Relaxed structures: amorphous SiO2/HfO2 with an oxide layer of 75% Te and 25% Al

Each slab has the added oxide between SiO2 below and HfO2 above. Learned potentials melted, quenched and relaxed it. DFT then relaxed only its middle, for up to 12 steps.

A slab (Al2Hf24O111Si24Te6), relaxed in r2SCAN:
167
Lattice="10.5 0 0 0 10.5 0 0 0 30" pbc="T T F"
O 7.487 4.775 5.369
O 4.785 4.361 5.478
O 6.222 2.207 5.641
O 2.153 3.563 5.838
O 9.976 4.324 5.802
O 9.567 6.902 5.834
Si 6.265 3.812 5.927
O 0.274 1.742 6.127
Si 8.825 5.439 6.131
O 1.538 8.068 6.054
O 9.984 9.557 6.223
O 6.051 10.086 6.201
O 8.296 1.01 6.294
Si 0.625 3.317 6.372
Si 3.409 4.463 6.361
O 2.889 5.972 6.382
O 4.306 8.141 6.457
Si 6.728 1.001 6.624
Si 10.488 8.053 6.572
Si 9.77 0.587 6.715
Si 2.859 7.511 6.822
Si 5.507 8.925 7.204
O 6.395 3.799 7.547
O 8.242 5.737 7.618
O 6.797 7.999 7.642
O 0.604 3.731 7.926
O 3.838 4.085 7.895
O 0.049 7.833 8.223
O 9.853 0.628 8.322
O 6.477 1.127 8.252
Si 7.15 6.618 8.435
O 2.609 7.785 8.406
O 4.895 9.647 8.522
Si 5.287 4.387 8.557
O 5.663 5.964 8.623
O 1.447 9.989 9.148
Si 1.304 8.359 9.158
Si 5.657 0.293 9.362
Si 1.008 3.503 9.483
Si 0.276 0.505 9.614
O 0.878 1.967 9.944
O 7.682 7.02 9.922
O 2.45 3.939 10.039
O 4.428 0.977 10.146
O 5.059 3.821 10.082
O 10.486 4.463 10.28
O 6.767 10.435 10.504
O 1.252 7.941 10.682
O 9.962 10.463 10.886
Si 3.713 3.784 11.024
O 7.504 4.683 11.09
Si 7.903 6.258 11.303
Si 3.979 0.86 11.708
Si 10.309 4.883 11.815
O 9.441 6.261 11.834
Si 6.883 0.58 11.993
O 7.313 2.163 11.973
O 3.59 2.442 11.975
O 3.69 5.071 12.033
O 2.851 10.258 12.016
Al 1.82 8.786 12.09
Si 7.817 3.638 12.303
O 9.433 3.693 12.532
O 5.356 0.512 12.585
O 7.071 6.792 12.62
O 1.131 5.112 12.681
O 8.068 10.319 12.829
Te 9.948 0.402 12.875
O 2.558 7.406 12.895
Si 2.578 5.798 12.984
O 0.409 9.3 13.105
O 7.155 4.323 13.633
Si 7.146 5.909 13.99
O 2.903 5.503 14.547
O 9.777 0.454 14.849
O 5.829 6.182 14.898
O 8.519 6.203 14.856
Te 4.45 7.539 15.049
Te 10.103 7.22 15.157
O 5.286 2.765 15.381
Te 3.666 1.714 15.529
O 2.359 3.059 15.85
O 5.627 8.802 15.761
O 9.151 8.633 16.096
Si 9.387 10.366 16.285
Hf 2.532 4.953 16.491
O 0.493 6.222 16.473
O 3.671 6.878 16.613
O 7.863 0.243 16.739
Te 6.069 3.917 16.889
O 4.013 0.961 17.142
O 4.277 4.334 17.233
O 7.401 6.843 17.347
Hf 6.998 8.7 17.255
O 0.056 0.083 17.352
O 6.331 2.491 18.059
O 1.972 4.849 18.508
O 5.468 8.132 18.61
O 2.302 2.196 18.738
O 6.21 4.903 18.777
O 8.142 9.493 18.767
Hf 7.51 0.988 18.939
O 9.343 1.894 18.941
O 9.483 7.372 18.927
O 5.603 0.193 19.036
Al 3.858 0.99 18.983
O 9.407 4.824 18.981
O 2.353 7.415 18.956
O 2.466 10.248 19.004
Hf 0.738 1.004 19.051
Te 4.167 6.637 19.099
Hf 7.845 6.15 19.202
Hf 0.588 6.238 19.301
O 4.25 2.421 20.134
Hf 2.365 3.59 20.222
Hf 9.302 3.404 20.417
Hf 5.83 3.641 20.405
Hf 9.198 8.772 20.424
Hf 5.8 9.181 20.431
O 7.427 2.416 20.478
O 7.439 7.645 20.547
Hf 2.296 8.917 20.456
O 0.644 2.492 20.595
O 4.041 4.952 20.74
O 0.588 7.727 20.73
O 4.158 7.711 20.678
O 0.406 10.224 20.655
O 7.603 4.921 20.903
O 0.705 5.002 20.859
O 4.036 10.21 20.944
O 7.575 10.302 20.901
O 2.312 3.837 22.519
O 5.814 3.833 22.517
O 9.309 3.835 22.516
O 2.316 9.086 22.523
O 5.809 9.085 22.516
O 9.311 9.084 22.519
O 2.312 1.114 22.715
O 5.81 1.113 22.715
O 9.311 1.111 22.713
O 2.312 6.365 22.713
O 5.812 6.362 22.711
O 9.312 6.364 22.713
Hf 0.561 0.001 23.004
Hf 4.06 -0.001 23.005
Hf 7.559 0 23.001
Hf 4.061 5.25 22.999
Hf 7.561 5.25 23
Hf 0.561 5.252 23.001
Hf 2.311 2.587 24.103
Hf 5.811 2.587 24.104
Hf 9.31 2.588 24.101
Hf 2.313 7.836 24.105
Hf 5.812 7.837 24.101
Hf 9.312 7.837 24.104
O 0.56 1.442 24.528
O 4.059 1.44 24.53
O 7.561 1.442 24.526
O 0.558 3.884 24.474
O 4.062 3.882 24.475
O 7.561 3.884 24.477
O 0.562 6.691 24.527
O 4.063 6.689 24.526
O 7.562 6.691 24.525
O 0.56 9.133 24.479
O 4.065 9.132 24.481
O 7.559 9.133 24.476

A slab (Al2Hf24O111Si24Te6), relaxed in r2SCAN:
167
Lattice="10.5 0 0 0 10.5 0 0 0 30" pbc="T T F"
O 8.751 1.072 5.381
O 0.899 1.515 5.497
O 9.747 3.645 5.588
O 7.981 8.925 5.658
O 6.188 0.344 5.858
O 3.649 1.097 5.912
O 9.071 6.394 5.865
Si 9.928 2.061 5.968
Si 7.746 10.481 6.098
O 7.373 4.471 6.237
Si 8.949 4.845 6.37
Si 2.13 1.106 6.496
Si 8.864 7.868 6.54
O 10.311 8.581 6.619
Si 5.07 1.144 6.711
O 5.533 2.681 6.877
O 1.906 10.106 7.073
Si 6.373 3.944 7.388
O 9.815 1.931 7.597
O 2.064 2.247 7.629
O 8.029 0.079 7.704
O 5.334 5.141 7.728
Si 0.784 9.171 7.756
O 9.45 4.824 7.927
O 8.181 7.773 8.025
O 4.922 0.519 8.211
O 1.421 7.861 8.441
Si 9.256 0.728 8.536
O 7.304 3.575 8.681
O 10.433 10.126 8.768
O 3.167 4.187 8.878
Si 4.35 5.271 8.997
Si 2.384 2.801 9.093
O 3.718 6.763 9.076
Si 8.506 4.532 9.216
Si 2.32 7.292 9.621
Si 4.651 0.94 9.744
Si 8.049 7.506 9.669
O 7.94 5.913 9.773
O 3.22 1.668 9.872
O 8.74 1.22 9.968
O 1.118 3.069 10.038
O 5.173 4.863 10.307
O 5.709 1.978 10.413
O 1.537 6.105 10.406
O 9.247 3.91 10.477
O 6.684 7.95 10.468
O 9.27 8.102 10.596
O 2.728 8.42 10.669
O 4.661 10.14 10.684
Si 0.086 3.429 11.208
Si 8.81 1.241 11.591
Si 4.742 4.97 11.855
O 0.75 9.387 11.9
O 10.135 2.099 12.036
Si 5.96 2.211 12.002
Si 1.8 5.673 11.958
Si 6.251 7.567 12.01
Si 9.706 8.872 11.997
O 3.155 4.791 12.123
O 8.814 10.227 12.106
O 4.997 6.531 12.184
Si 2.135 8.615 12.152
O 7.54 2.004 12.257
O 0.635 4.563 12.255
Si 4.669 10.062 12.3
O 5.505 3.687 12.528
O 5.778 8.967 12.717
O 5.094 1.062 12.82
O 1.907 7.092 12.778
O 7.387 6.885 12.874
O 3.229 9.569 12.897
O 9.701 8.059 13.373
O 8.9 5.028 14.276
Al 7.558 6.126 14.413
O 6.006 5.398 14.942
Te 9.71 3.537 15.022
O 8.286 9.976 15.159
Hf 10.01 8.415 15.319
O 0.836 9.899 15.428
O 7.94 7.401 15.628
Te 3.89 1.81 15.679
Te 6.803 9.056 15.672
O 0.652 4.273 15.893
O 4.863 0.318 15.971
O 3.388 5.154 16.076
O 0.694 7.03 16.081
O 5.247 3.066 16.519
O 8.456 3.678 16.497
Te 5.17 5.016 16.582
O 9.75 1.507 16.932
O 2.552 1.715 17.021
Hf 0.587 0.074 17.23
Hf 1.642 5.675 17.156
O 9.667 9.105 17.319
O 6.863 9.279 17.567
Te 9.059 2.879 18.174
O 1.261 4.134 18.533
O 3.119 6.549 18.596
O 7.432 4.162 18.739
O 0.411 6.438 18.72
O 7.639 1.634 18.77
O 4.224 4.033 18.82
O 0.983 1.258 18.941
Te 5.937 8.028 18.924
O 1.16 9.053 18.901
O 4.325 1.487 19.049
O 7.83 7.078 19.038
Hf 9.683 7.972 19.007
Hf 2.534 2.661 19.144
O 4.14 8.996 19.123
Hf 5.885 2.89 19.347
Al 2.607 8.11 19.564
O 6.354 9.5 20.125
O 9.434 9.587 20.201
Hf 0.669 5.287 20.409
Hf 4.015 5.444 20.357
Hf 7.768 5.449 20.397
Hf 0.838 0.065 20.52
Hf 4.272 0.087 20.463
Hf 7.926 0.43 20.474
O 9.434 4.353 20.485
O 2.466 4.193 20.717
O 5.916 4.327 20.729
O 5.766 6.88 20.693
O 2.534 1.517 20.895
O 6.076 1.508 20.904
O 9.544 1.485 20.942
O 2.443 6.855 20.905
O 9.601 6.862 20.896
O 2.554 9.505 20.872
O 0.748 0.421 22.545
O 4.249 0.416 22.543
O 7.753 0.414 22.544
O 4.247 5.664 22.547
O 7.748 5.665 22.545
O 0.755 5.671 22.55
O 0.75 2.949 22.736
O 4.25 2.942 22.74
O 7.752 2.941 22.739
O 0.752 8.197 22.739
O 4.25 8.191 22.742
O 7.752 8.191 22.74
Hf 2.498 1.83 23.025
Hf 6 1.828 23.027
Hf 9.502 1.829 23.029
Hf 2.5 7.078 23.034
Hf 6 7.078 23.031
Hf 9.502 7.08 23.029
Hf 0.751 4.415 24.131
Hf 4.25 4.413 24.131
Hf 7.751 4.413 24.129
Hf 0.751 9.667 24.129
Hf 4.251 9.665 24.128
Hf 7.752 9.664 24.128
O 2.499 0.459 24.498
O 6 0.457 24.5
O 9.499 0.457 24.504
O 2.501 5.708 24.51
O 5.999 5.706 24.503
O 9.498 5.707 24.501
O 2.499 3.265 24.555
O 6.001 3.265 24.553
O 9.502 3.266 24.557
O 2.501 8.518 24.558
O 6.001 8.516 24.554
O 9.502 8.516 24.556

A slab (Al2Hf24O111Si24Te6), relaxed in r2SCAN:
167
Lattice="10.5 0 0 0 10.5 0 0 0 30" pbc="T T F"
O 8.5 3.417 5.052
O 6.526 1.433 5.57
Si 7.221 2.867 5.971
O 3.839 0.305 6.14
O 5.876 3.805 6.184
Si 9.366 3.855 6.441
Si 5.399 0.698 6.536
O 9.153 5.465 6.594
O 0.466 3.497 6.661
O 6.089 9.77 6.804
O 1.533 9.385 6.991
Si 2.679 0.043 7.288
O 8.234 2.994 7.324
O 3.312 3.668 7.285
O 7.688 7.738 7.382
O 1.906 1.447 7.519
Si 4.943 3.433 7.495
Si 1.785 3.06 7.586
O 5.182 1.82 7.727
Si 8.811 6.591 7.714
O 10.291 7.312 7.907
Si 6.584 8.789 7.971
Si 1.046 8.331 8.17
O 2.461 7.602 8.613
O 5.242 8.067 8.594
O 3.459 9.999 8.634
O 5.672 4.279 8.675
O 8.081 5.749 8.912
O 7.314 9.8 9.02
O 1.367 3.552 9.083
Si 3.756 8.474 9.165
O 0.505 9.265 9.384
Si 6.923 4.821 9.586
O 7.61 3.493 10.2
O 0.153 6.991 10.64
Si 1.48 3.247 10.657
Si 10.439 8.583 10.711
Si 7.639 9.914 10.653
O 6.332 5.703 10.828
O 3.788 8.583 10.766
O 8.914 8.977 10.837
O 7.802 0.994 10.947
O 0.318 2.2 11.137
O 2.903 2.602 11.122
Si 7.143 2.421 11.305
O 1.158 4.661 11.291
O 5.529 2.319 11.416
Si 0.944 6.143 11.792
O 4.243 4.58 11.959
O 2.415 6.754 11.995
O 0.704 9.192 11.956
O 6.822 9.346 11.988
Si 4.172 2.965 12.059
Si 5.438 5.629 12.181
Si 3.52 7.877 12.202
O 4.892 7.092 12.559
O 7.754 2.963 12.726
Te 0.059 1.94 13.037
O 1.645 0.797 13.14
O 0.121 6.289 13.121
Si 1.474 9.699 13.247
O 2.928 8.971 13.281
O 6.294 5.066 13.446
O 4.131 2.512 13.607
Si 7.223 9.109 13.564
O 0.78 3.434 13.7
Si 7.409 4.002 13.929
O 8.53 7.908 14.063
O 8.323 10.232 14.135
Al 9.514 6.312 14.386
O 5.94 8.873 14.437
O 8.625 4.84 14.511
O 0.435 9.4 14.495
Si 9.359 9.193 14.9
Si 3.723 2.612 15.185
O 6.976 3.023 15.202
O 3.773 6.935 15.176
O 2.263 2.006 15.438
O 3.694 4.205 15.633
Te 2.213 5.481 15.749
O 10.349 6.705 15.837
O 9.626 2.166 15.909
O 4.689 1.696 16.116
Te 5.317 7.496 16.065
O 9.232 9.047 16.483
Te 8.142 3.032 16.712
Hf 0.916 2.282 16.79
O 1.241 4.214 16.887
O 4.24 8.978 16.912
Te 2.328 8.909 17.075
Al 9.565 7.439 17.205
O 1.73 0.302 17.37
O 5.067 6.11 17.389
O 2.289 6.511 17.412
O 7.62 1.444 17.548
O 8.201 6.48 17.674
Te 4.973 1.371 18.087
O 5.031 3.187 18.206
O 0.032 7.428 18.715
O 0.371 2.154 18.758
O 2.529 9.091 18.952
O 7.029 9.252 18.968
O 7.005 4.2 19.143
O 2.959 4.305 19.136
Hf 4.968 5.158 19.068
Hf 8.152 0.311 19.313
O 10.199 4.771 19.324
Hf 1.514 5.807 19.318
O 10.1 10.057 19.308
O 3.369 1.442 19.414
Hf 1.432 0.493 19.514
Hf 8.305 5.73 19.452
O 6.277 1.318 19.89
O 3.612 6.577 19.875
O 6.316 6.483 19.996
O 8.679 1.927 20.492
Hf 10.277 3.177 20.63
Hf 10.223 8.414 20.592
Hf 6.897 3.011 20.742
Hf 3.049 3.087 20.696
Hf 6.755 8.308 20.671
O 8.626 7.214 20.767
Hf 3.132 8.232 20.758
O 1.32 7.124 20.855
O 1.391 1.865 21.02
O 4.96 3.955 21.05
O 4.919 9.158 21.124
O 8.501 4.336 21.241
O 1.49 4.411 21.167
O 1.503 9.661 21.162
O 8.366 9.698 21.172
O 3.211 3.142 22.837
O 6.707 3.146 22.84
O 10.213 3.15 22.835
O 3.212 8.394 22.828
O 6.712 8.398 22.832
O 10.211 8.399 22.836
O 3.213 0.421 23.031
O 6.714 0.425 23.025
O 10.213 0.426 23.023
O 3.211 5.668 23.024
O 6.713 5.672 23.027
O 10.21 5.677 23.034
Hf 1.459 4.557 23.319
Hf 4.962 4.553 23.318
Hf 8.463 4.56 23.321
Hf 1.462 9.808 23.314
Hf 4.963 9.807 23.315
Hf 8.463 9.809 23.315
Hf 3.212 1.891 24.421
Hf 6.713 1.891 24.421
Hf 10.214 1.893 24.417
Hf 3.213 7.141 24.412
Hf 6.713 7.144 24.416
Hf 10.213 7.147 24.421
O 1.461 0.743 24.843
O 4.965 0.744 24.842
O 8.463 0.743 24.843
O 1.458 3.185 24.793
O 4.958 3.186 24.797
O 8.464 3.185 24.791
O 1.464 5.995 24.845
O 4.962 5.995 24.838
O 8.46 5.996 24.849
O 1.464 8.437 24.787
O 4.961 8.436 24.786
O 8.462 8.438 24.789

A slab (Al2Hf24O111Si24Te6), relaxed in r2SCAN:
167
Lattice="10.5 0 0 0 10.5 0 0 0 30" pbc="T T F"
O 1.021 2.878 5.484
O 8.848 3.365 5.464
O 9.662 0.844 5.614
O 3.728 3.622 5.649
O 8.934 8.699 5.611
O 1.872 5.429 5.67
O 8.555 5.945 5.693
O 6.349 4.383 5.945
O 5.6 1.878 5.952
Si 10.038 2.383 6.003
Si 2.183 3.877 6.079
Si 7.954 4.515 6.21
O 3.03 7.819 6.298
Si 8.817 10.15 6.346
Si 5.149 3.364 6.397
Si 9.135 7.288 6.412
O 4.617 9.996 6.466
O 7.244 10.468 6.463
Si 1.817 6.752 6.626
O 0.26 7.228 6.59
Si 5.798 0.552 6.842
Si 4.233 8.568 7.133
O 5.679 7.827 7.328
O 10.024 2.492 7.631
O 2.139 3.711 7.7
O 8.171 4.303 7.825
O 8.223 7.359 7.771
O 9.385 9.998 7.847
O 4.959 3.397 8.025
O 2.187 6.271 8.137
O 5.723 0.973 8.424
Si 6.803 7.678 8.497
Si 9.48 3.697 8.573
O 3.749 8.803 8.647
O 1.15 9.013 8.644
O 0.044 4.913 8.676
Si 1.66 4.864 8.732
Si 10.202 9.527 9.128
Si 5.431 2.455 9.255
O 6.499 6.311 9.3
O 6.847 8.999 9.34
Si 2.486 8.814 9.61
O 0.042 0.513 9.825
O 9.151 2.884 9.949
O 6.203 3.737 10.099
O 9.215 8.831 10.177
O 2.066 4.465 10.266
O 4.517 1.948 10.489
Si 6.072 5.327 10.478
O 2.382 7.425 10.466
Si 9.415 1.378 10.563
Si 7.547 9.439 10.744
O 3.01 9.91 10.697
O 8.048 0.535 10.828
O 4.584 5.859 10.93
O 5.877 9.873 11.338
Si 3.446 6.856 11.548
Si 4.335 9.74 11.68
O 7.018 5.68 11.774
Si 2.149 4.332 11.892
O 10.028 1.699 12.046
O 7.702 8.346 11.989
Si 4.389 2.094 12.111
O 4.053 8.186 12.303
O 3.13 3.124 12.352
O 2.622 5.789 12.492
O 0.697 4.037 12.601
O 4.038 0.566 12.678
Si 7.48 6.944 12.689
O 5.677 2.658 12.885
Si 10.037 2.999 13.005
O 8.579 3.609 13.186
O 8.791 6.458 13.505
Al 7.011 3.229 13.802
O 6.338 7.228 13.842
Te 9.258 0.592 14.497
O 10.342 2.171 14.451
O 7.554 1.565 14.78
O 6.466 4.6 14.828
Te 5.256 6.038 14.826
Te 9.73 6.253 15.145
O 9.997 8.103 15.191
O 2.18 8.87 15.256
Te 3.11 10.482 15.338
O 4.796 9.904 15.914
O 9.944 0.11 16.144
O 4.658 2.288 16.242
O 3.19 4.846 16.269
O 5.572 7.06 16.382
O 8.49 6.361 16.544
Hf 6.474 1.47 16.631
O 1.021 6.749 16.69
Hf 0.591 8.883 16.713
O 2.154 0.179 17.033
O 7.569 3.016 17.02
Al 5.763 8.719 17.049
O 7.094 9.949 16.987
Te 3.369 3.055 17.462
Te 2.622 6.198 17.543
O 4.634 4.096 18.348
O 9.604 8.547 18.322
O 1.702 8.492 18.431
O 4.529 8.859 18.38
O 1.896 4.79 18.515
O 6.717 1.308 18.63
Hf 8.394 6.523 18.596
O 9.246 1.321 18.741
O 3.982 1.358 18.69
O 9.558 4.754 18.676
O 6.929 8.04 18.763
Hf 8.093 3.212 18.935
Hf 2.942 10.089 18.892
Hf 8.062 10.094 18.942
O 7.03 5.183 19.13
O 1.359 2.846 19.953
Hf 0.495 4.678 20.101
Hf 0.304 8.282 20.12
O 1.377 10.273 20.139
Hf 0.114 1.383 20.23
Hf 5.395 1.419 20.218
Hf 5.339 4.651 20.175
Hf 5.455 8.419 20.173
O 1.247 6.564 20.312
O 6.663 3.041 20.39
O 6.645 10.09 20.387
O 4.616 6.571 20.514
O 9.185 6.866 20.457
O 4.102 10.014 20.637
O 9.348 9.972 20.614
O 4.176 3.057 20.744
O 9.395 3.108 20.671
O 0.052 1.326 22.283
O 5.305 1.329 22.302
O 0.053 4.821 22.286
O 5.303 4.828 22.301
O 0.053 8.327 22.284
O 5.306 8.323 22.301
O 2.777 1.325 22.489
O 8.024 1.322 22.486
O 2.779 4.822 22.492
O 8.024 4.824 22.48
O 2.78 8.327 22.491
O 8.025 8.322 22.477
Hf 3.895 3.073 22.788
Hf 9.142 3.074 22.764
Hf 3.896 6.575 22.785
Hf 9.143 6.573 22.764
Hf 3.894 10.076 22.784
Hf 9.141 10.073 22.763
Hf 1.301 1.323 23.872
Hf 6.56 1.321 23.884
Hf 1.305 4.82 23.874
Hf 6.561 4.823 23.881
Hf 1.304 8.324 23.872
Hf 6.562 8.32 23.879
O 0.01 3.072 24.239
O 0.011 6.574 24.239
O 0.009 10.079 24.238
O 2.452 3.071 24.309
O 5.266 3.077 24.261
O 7.708 3.074 24.297
O 2.451 6.573 24.301
O 5.265 6.574 24.261
O 7.709 6.573 24.295
O 2.45 10.073 24.305
O 5.264 10.076 24.256
O 7.708 10.067 24.297

A slab (Al2Hf24O111Si24Te6), relaxed in r2SCAN:
167
Lattice="10.5 0 0 0 10.5 0 0 0 30" pbc="T T F"
O 0.058 4.29 5.307
O 0.013 8.662 5.299
O 9.067 2.102 5.415
O 8.322 10.027 5.378
O 1.52 6.485 5.549
O 8.272 7.332 5.572
O 2.578 8.879 5.638
O 6.614 1.457 5.696
O 2.605 4.09 5.672
O 8.034 4.657 5.769
Si 9.034 8.709 5.948
Si 9.26 3.594 5.976
Si 1.323 4.971 6.046
Si 1.286 8.006 6.027
Si 8.101 0.973 6.051
O 4.821 10.1 6.062
O 4.25 2.17 6.156
O 4.728 7.453 6.193
O 4.949 4.838 6.494
Si 3.943 8.838 6.489
Si 5.319 1.043 6.552
Si 3.852 3.66 6.584
Si 8.076 6.075 6.576
Si 5.199 6.271 7.199
O 6.773 6.34 7.46
O 9.481 3.463 7.593
O 1.049 8.034 7.639
O 9.126 8.83 7.573
O 8.233 0.871 7.674
O 1.112 4.947 7.674
O 9.29 6.03 7.657
O 5.707 0.946 8.142
O 3.523 3.583 8.144
O 3.565 8.89 8.068
Si 10.117 4.784 8.297
O 4.507 6.543 8.646
Si 10.39 8.672 8.575
Si 7.152 0.854 8.893
O 1.491 1.993 8.921
O 0.384 10.116 9.096
Si 3.885 7.901 9.321
Si 2.728 2.972 9.384
O 7.281 9.929 9.699
Si 0.75 0.947 9.877
O 7.192 2.133 9.876
O 10.141 4.702 9.886
O 10.368 7.714 9.879
O 2.553 7.695 10.233
O 5.063 8.555 10.2
O 3.718 2.093 10.312
O 9.888 1.631 10.409
O 2.156 4.152 10.364
O 7.406 4.682 10.682
Si 6.575 8.821 10.676
O 7.335 7.391 10.832
Si 0.767 4.628 11.048
Si 1.093 7.605 10.961
Si 7.154 3.143 11.134
O 1.701 0.79 11.2
Si 7.063 5.986 11.639
Si 3.184 1.351 11.673
O 0.973 6.122 11.663
Si 9.79 2.16 11.937
O 5.747 3.034 11.948
O 5.443 5.856 11.915
O 4 10.433 11.865
O 0.863 8.848 11.979
O 0.274 3.484 12.125
O 8.283 2.64 12.201
O 6.588 9.519 12.167
Te 4.6 4.328 12.834
O 10.119 0.863 12.859
O 3.283 2.251 12.981
O 7.854 5.831 13.025
Si 0.347 9.908 13.1
Te 5.177 10.114 13.308
O 9.628 9.005 13.776
O 4.585 8.496 13.879
O 1.508 10.218 14.157
O 5.74 4.445 14.307
Al 7.221 5.433 14.619
O 3.068 4.348 14.884
O 6.766 7.14 15.137
Te 1.419 3.306 15.179
Te 8.751 9.12 15.432
O 3.719 0.067 15.842
O 8.108 4.615 15.843
O 0.991 4.99 16.015
O 9.37 7.486 16.015
Hf 1.834 9.831 16.048
Te 5.401 7.838 16.184
O 1.744 7.922 16.194
O 10.128 10.165 16.272
O 6.417 0.135 16.419
O 10.22 2.687 16.372
Te 5.006 1.28 16.5
O 4.74 6.138 16.637
O 2.418 2.848 16.764
Hf 3.21 4.939 16.859
Hf 0.371 6.654 17.024
Al 9.01 3.856 17.062
O 1.614 0.484 17.73
O 6.609 8.05 17.684
Hf 10.219 1.216 17.864
O 8.387 2.465 18.129
O 2.152 6.107 18.143
O 9.693 5.122 18.202
O 4.459 1.04 18.33
O 3.97 3.862 18.373
O 0.318 7.987 18.523
Hf 2.543 2.191 18.924
O 0.617 2.479 19.095
O 4.001 8.482 19.113
O 9.188 0.011 19.183
Hf 2.213 7.521 19.619
Hf 6.537 7.784 19.594
O 5.684 6.093 19.678
O 8.422 7.229 19.795
Hf 7.708 1.826 19.887
Hf 4.405 10.177 19.987
Hf 9.904 8.804 20.103
Hf 4.5 4.575 20.206
Hf 9.592 5.33 20.255
O 6.44 10.096 20.278
O 2.898 0.837 20.383
O 5.938 2.966 20.39
O 1.314 9.262 20.487
O 2.799 3.467 20.615
O 8.361 3.506 20.741
O 0.48 6.747 20.712
O 3.047 6.242 20.919
O 8.502 0.93 21.577
O 3.874 9.278 21.776
O 0.712 1.336 21.894
O 0.376 4.536 21.858
O 8.699 5.682 21.998
O 5.282 4.896 22.114
O 8.871 8.513 22.054
O 6.187 8.27 22.195
Hf 1.79 3.065 22.36
Hf 6.774 3.377 22.381
Hf 2.075 10.22 22.395
O 6.079 1.456 22.535
Hf 7.216 10.116 22.463
Hf 1.682 6.326 22.617
O 1.224 8.295 22.731
O 3.103 1.615 22.887
Hf 7.354 6.799 23.142
Hf 9.773 1.301 23.305
O 8.407 2.796 23.427
O 2.718 4.521 23.366
Hf 9.562 4.609 23.523
Hf 4.561 8.436 23.598
O 7.284 4.872 23.829
O 3.265 6.849 23.824
Hf 9.946 8.579 23.764
O 0.37 2.989 23.948
Hf 4.572 5.109 23.929
O 0.594 10.351 23.916
Hf 4.689 1.206 23.968
O 0.145 6.269 24.009
O 8.596 10.257 23.971
O 3.367 9.998 24.128
O 5.88 10.017 24.089
O 5.019 3.156 24.443
O 5.65 6.822 24.362
O 8.412 7.557 24.535
